Relaxed crystal structures

Pd6BiSe2 (I4mm), relaxed in r2SCAN:
{"group": "I4mm", "cell": {"a": 4.089, "c": 19.923}, "sites": [["Pd", "2a", 0, 0, 0], ["Pd", "2a", 0, 0, 0.2964], ["Pd", "4b", 0, 0.5, 0.1036], ["Pd", "4b", 0, 0.5, 0.3963], ["Bi", "2a", 0, 0, 0.4993], ["Se", "2a", 0, 0, 0.1752], ["Se", "2a", 0, 0, 0.8186]]}

Y3TiPd4Sb4 (P-43m), relaxed in r2SCAN:
{"group": "P-43m", "cell": {"a": 6.493}, "sites": [["Ti", "1a", 0, 0, 0], ["Y", "3c", 0, 0.5, 0.5], ["Pd", "4e", 0.2368, 0.2368, 0.2368], ["Sb", "1b", 0.5, 0.5, 0.5], ["Sb", "3d", 0.5, 0, 0]]}

ScV2Pd4Sb4 (I-42m), relaxed in r2SCAN:
{"group": "I-42m", "cell": {"a": 6.205, "c": 12.272}, "sites": [["Sc", "2b", 0, 0, 0.5], ["V", "4d", 0, 0.5, 0.25], ["Pd", "8i", 0.256, 0.256, 0.1308], ["Sb", "4c", 0, 0.5, 0], ["Sb", "4e", 0, 0, 0.2423]]}

Pd3TiS4 (Pm-3n), relaxed in PBEsol:
{"group": "Pm-3n", "cell": {"a": 6.488}, "sites": [["Ti", "2a", 0, 0, 0], ["Pd", "6d", 0.25, 0.5, 0], ["S", "8e", 0.25, 0.25, 0.25]]}

KPd6TiS8 (Pm-3), relaxed in r2SCAN:
{"group": "Pm-3", "cell": {"a": 6.627}, "sites": [["Ti", "1a", 0, 0, 0], ["K", "1b", 0.5, 0.5, 0.5], ["Pd", "6g", 0.2394, 0.5, 0], ["S", "8i", 0.2292, 0.2292, 0.2292]]}

BaPd6TiS8 (Pm-3), relaxed in r2SCAN:
{"group": "Pm-3", "cell": {"a": 6.674}, "sites": [["Ti", "1a", 0, 0, 0], ["Ba", "1b", 0.5, 0.5, 0.5], ["Pd", "6g", 0.2396, 0.5, 0], ["S", "8i", 0.2299, 0.2299, 0.2299]]}

BaPd6TiSe2S6 (R-3), relaxed in r2SCAN:
{"group": "R-3", "cell": {"a": 9.444, "c": 11.952}, "sites": [["Ti", "3a", 0, 0, 0], ["Ba", "3b", 0, 0, 0.5], ["Pd", "18f", 0.9919, 0.2576, 0.2473], ["S", "18f", 0.1395, 0.3039, 0.0779], ["Se", "6c", 0, 0, 0.2329]]}

Pd6VSe2S6 (R3), relaxed in r2SCAN:
{"group": "R3", "cell": {"a": 9.205, "c": 11.435}, "sites": [["Pd", "9b", 0.0144, 0.2579, 0.2641], ["Pd", "9b", 0.077, 0.6806, 0.4535], ["V", "3a", 0, 0, 0.5714], ["Se", "3a", 0, 0, 0.1917], ["Se", "3a", 0, 0, 0.8012], ["S", "9b", 0.0359, 0.5236, 0.2866], ["S", "9b", 0.1946, 0.4086, 0.1078]]}

CaPd6TiSe2S6 (R-3), relaxed in r2SCAN:
{"group": "R-3", "cell": {"a": 8.899, "c": 12.885}, "sites": [["Ti", "3a", 0, 0, 0], ["Ca", "3b", 0, 0, 0.5], ["Pd", "18f", 0.9882, 0.2669, 0.2568], ["S", "18f", 0.1083, 0.2878, 0.0902], ["Se", "6c", 0, 0, 0.2849]]}

CoPd3S4 (P42/m), relaxed in PBEsol:
{"group": "P4_2/m", "cell": {"a": 6.235, "c": 6.617}, "sites": [["Co", "2e", 0, 0, 0.25], ["Pd", "2c", 0, 0.5, 0], ["Pd", "4j", 0.4781, 0.2509, 0], ["S", "8k", 0.1911, 0.2929, 0.227]]}

Pd7RhSe4S4 (P-4), relaxed in r2SCAN:
{"group": "P-4", "cell": {"a": 6.647, "c": 6.755}, "sites": [["Rh", "1a", 0, 0, 0], ["Pd", "1b", 0, 0, 0.5], ["Pd", "2g", 0, 0.5, 0.7606], ["Pd", "4h", 0.4679, 0.2576, 0.7617], ["S", "4h", 0.1903, 0.3032, 0.9805], ["Se", "4h", 0.1953, 0.3107, 0.5218]]}

CoPd6AuSe4S4 (P-4), relaxed in PBEsol:
{"group": "P-4", "cell": {"a": 6.524, "c": 6.762}, "sites": [["Co", "1a", 0, 0, 0], ["Au", "1b", 0, 0, 0.5], ["Pd", "2g", 0, 0.5, 0.766], ["Pd", "4h", 0.4748, 0.2523, 0.7671], ["S", "4h", 0.185, 0.2868, 0.9808], ["Se", "4h", 0.2029, 0.317, 0.5269]]}
